Relaxed point defects in Ti2PtN (Cmcm)

Each is one defect in a periodic cell, named by the atoms that it adds and removes. Nearby atoms may have rearranged, and its site needn't be the most stable one. Unless it was free, the lattice is the bulk crystal's, which may come from another functional.

F in place of one N atom (FN17Pt18Ti36), relaxed in PBEsol:
72
Lattice="-8.6475 0 4.2553 -4.3237 8.0783 -4.2553 -4.3237 -8.0783 -4.2553" pbc="T T T"
Ti -5.774 -4.638 -5.323
N -7.214 -3.227 -5.319
Ti -11.536 -1.763 -5.309
Ti -8.652 -1.761 -5.317
Ti -5.766 -1.763 -5.309
Pt -12.971 0.801 -5.319
Pt -10.094 0.812 -5.318
Pt -7.232 0.8 -5.326
Ti -7.197 3.44 -5.315
N -5.758 4.852 -5.319
Ti -7.203 -6.321 -3.18
Ti -4.324 -6.313 -3.191
N -5.762 -4.853 -3.189
N -11.534 -4.843 -3.189
N -8.648 -4.844 -3.173
Ti -13 -3.455 -3.19
Ti -10.099 -3.43 -3.183
Ti -7.196 -3.434 -3.184
Ti -4.324 -3.443 -3.191
Pt -15.846 -0.793 -3.195
Pt -12.974 -0.801 -3.178
Pt -10.098 -0.807 -3.194
Pt -7.229 -0.806 -3.19
Pt -4.324 -0.819 -3.191
Ti -5.872 1.608 -3.19
Ti -14.416 1.757 -3.203
Ti -11.524 1.755 -3.203
Ti -8.669 1.766 -3.196
N -12.97 3.235 -3.21
N -10.085 3.236 -3.194
N -7.168 3.201 -3.191
F -4.324 3.238 -3.191
Ti -11.519 4.648 -3.2
Ti -8.618 4.623 -3.193
Ti -5.807 4.748 -3.192
Pt -5.773 7.285 -3.187
Ti -12.968 3.445 -1.174
Pt -11.525 -7.266 -1.065
Ti -11.535 -4.634 -1.064
Ti -8.647 -4.632 -1.064
Ti -5.76 -4.634 -1.063
N -12.975 -3.226 -1.062
N -10.092 -3.222 -1.065
N -7.203 -3.222 -1.062
N -4.32 -3.226 -1.065
Ti -11.531 -1.757 -1.063
Ti -8.647 -1.763 -1.064
Ti -5.764 -1.757 -1.064
Ti -2.881 -1.763 -1.074
Pt -10.072 0.8 -1.072
Pt -7.223 0.8 -1.056
Pt -4.319 0.838 -1.085
Pt -1.416 0.8 -1.057
Ti -10.095 3.441 -1.061
Ti -7.2 3.441 -1.067
N -8.647 4.849 -1.064
N -11.531 4.853 -1.066
N -5.764 4.853 -1.062
Ti -12.967 6.317 -1.066
Ti -10.083 6.316 -1.074
Pt -12.976 0.838 -1.043
Ti -4.327 3.445 -0.953
N -11.533 -4.853 1.061
Ti -10.099 -3.434 1.056
Pt -10.066 -0.806 1.063
Pt -7.197 -0.807 1.066
Pt -4.321 -0.801 1.05
Ti -11.423 1.608 1.062
Ti -8.626 1.766 1.068
Ti -5.771 1.755 1.075
N -10.127 3.201 1.063
Ti -11.488 4.748 1.064
